Relaxed point defects in MoSi2N4 (R3m)

Each is one defect in a periodic cell, named by the atoms that it adds and removes. Nearby atoms may have rearranged, and its site needn't be the most stable one. Unless it was free, the lattice is the bulk crystal's, which may come from another functional.

C in place of one N atom (CMo25N99Si50, charge -1), loosely relaxed in r2SCAN+rVV10:
175
Lattice="-7.2084 -4.1618 9.9977 0 8.3236 9.9977 -7.2084 4.1618 -9.9977" pbc="T T T"
N -7.209 4.161 -6.491
N -10.092 2.497 -3.509
N -7.209 2.497 -3.508
N -4.326 2.497 -3.509
N -8.65 4.993 -3.508
N -5.768 4.993 -3.508
N -7.209 7.49 -3.509
Si -8.651 3.329 -2.997
Si -5.767 3.329 -2.997
Si -7.209 5.826 -2.997
N -12.976 0.832 -1.258
N -10.093 0.833 -1.256
N -7.208 0.834 -1.255
N -4.323 0.833 -1.256
N -1.44 0.832 -1.258
N -11.533 3.327 -1.256
N -8.649 3.329 -1.254
N -5.766 3.329 -1.254
N -2.882 3.327 -1.257
N -10.09 5.826 -1.255
N -7.208 5.827 -1.254
N -4.326 5.826 -1.255
N -8.648 8.325 -1.256
N -5.767 8.325 -1.256
N -7.208 10.821 -1.258
Mo -11.534 0.001 -0.001
Mo -8.649 -0.001 0.001
Mo -5.767 0 0
Mo -2.882 0.001 -0.001
Mo 0.001 0 -0.001
Mo -10.092 2.497 0
Mo -7.208 2.496 0.002
Mo -4.324 2.497 0
Mo -1.441 2.497 -0.001
Mo -8.651 4.995 0.002
Mo -5.765 4.995 0.002
Mo -2.883 4.994 0.001
Mo -7.208 7.493 0
Mo -5.766 9.989 -0.001
N -12.976 0.832 1.256
N -10.093 0.833 1.256
N -7.208 0.834 1.258
N -4.322 0.833 1.256
N -1.44 0.832 1.256
N -11.534 3.327 1.256
N -8.65 3.329 1.258
N -5.766 3.329 1.258
N -2.882 3.327 1.256
N -10.091 5.827 1.258
N -7.208 5.828 1.258
N -4.325 5.827 1.258
N -8.648 8.325 1.256
N -5.767 8.325 1.256
N -7.208 10.822 1.256
Si -12.975 0.833 3
Si -10.091 0.832 3.001
Si -7.208 0.832 3.002
Si -4.326 0.832 3
Si -1.442 0.832 3
Si -11.533 3.33 3.001
Si -8.65 3.329 3.004
Si -5.767 3.329 3.004
Si -2.884 3.33 3.001
Si -10.092 5.827 3.002
Si -7.208 5.826 3.004
Si -4.325 5.826 3.002
Si -8.651 8.323 3.001
Si -5.766 8.323 3.001
Si -7.208 10.82 3
N -11.534 0 3.507
N -8.651 0.001 3.509
N -5.767 0.001 3.509
N -2.884 0 3.507
N -12.976 2.497 3.507
N -10.093 2.496 3.506
N -7.209 2.497 3.507
N -4.325 2.496 3.506
N -1.442 2.497 3.507
N -11.533 4.993 3.509
N -8.651 4.994 3.507
N -5.767 4.994 3.507
N -2.885 4.993 3.509
N -10.091 7.49 3.509
N -7.209 7.492 3.506
N -4.326 7.49 3.509
N -8.65 9.988 3.507
N -5.767 9.988 3.507
N -8.663 3.322 6.44
N -5.755 3.322 6.441
N -7.209 5.841 6.44
N -8.651 -1.665 6.488
N -5.767 -1.665 6.488
N -10.095 0.829 6.487
N -7.209 0.832 6.483
N -4.323 0.829 6.487
N -11.537 3.328 6.487
N -2.881 3.328 6.487
N -12.976 5.825 6.488
N -10.092 5.826 6.484
N -4.326 5.826 6.484
N -1.442 5.825 6.488
N -11.534 8.323 6.488
N -8.651 8.326 6.487
N -5.767 8.326 6.487
N -2.884 8.323 6.488
Si -10.092 -0.831 6.999
Si -7.209 -0.829 6.997
Si -4.325 -0.831 6.999
Si -11.532 1.665 7
Si -8.65 1.672 6.994
Si -5.767 1.672 6.994
Si -2.885 1.665 7
Si -12.974 4.161 6.999
Si -10.085 4.157 6.995
Si -7.209 4.162 6.967
Si -4.332 4.157 6.995
Si -1.443 4.161 6.999
Si -11.53 6.656 6.997
Si -8.644 6.655 6.994
Si -5.774 6.655 6.995
Si -2.887 6.656 6.997
Si -10.091 9.155 6.999
Si -7.209 9.154 7
Si -4.327 9.155 6.999
N -7.208 -0.837 8.739
N -8.653 1.662 8.736
N -5.763 1.663 8.736
N -10.093 4.16 8.737
N -4.322 4.159 8.737
N -11.537 6.661 8.739
N -8.65 6.662 8.737
N -5.765 6.662 8.737
N -2.878 6.661 8.739
C -7.208 4.163 8.765
Mo -5.766 -1.665 9.997
Mo -7.208 0.83 9.995
Mo -4.325 0.832 9.998
Mo -11.532 3.331 9.998
Mo -8.65 3.326 10.007
Mo -5.766 3.327 10.008
Mo -2.884 3.331 9.998
Mo -10.096 5.828 9.995
Mo -7.208 5.832 10.007
Mo -4.319 5.828 9.995
Mo -1.441 5.827 9.997
N -7.208 -0.836 11.253
N -8.646 1.648 11.258
N -5.77 1.648 11.258
N -10.102 4.173 11.257
N -7.208 4.163 11.266
N -4.313 4.173 11.257
N -11.537 6.661 11.253
N -8.666 6.664 11.257
N -5.749 6.664 11.257
N -2.879 6.661 11.253
Si -7.208 -0.831 12.997
Si -8.65 1.663 12.996
Si -5.767 1.663 12.996
Si -10.092 4.163 12.995
Si -7.209 4.162 13.001
Si -4.325 4.163 12.996
Si -11.532 6.658 12.997
Si -8.652 6.659 12.995
Si -5.765 6.659 12.995
Si -2.885 6.658 12.997
N -7.209 0.831 13.512
N -8.653 3.328 13.51
N -5.765 3.328 13.51
N -10.093 5.826 13.512
N -7.209 5.829 13.51
N -4.325 5.826 13.512
N -7.209 4.161 16.485
Si -7.209 2.496 16.995
Si -8.651 4.994 16.995
Si -5.767 4.994 16.995
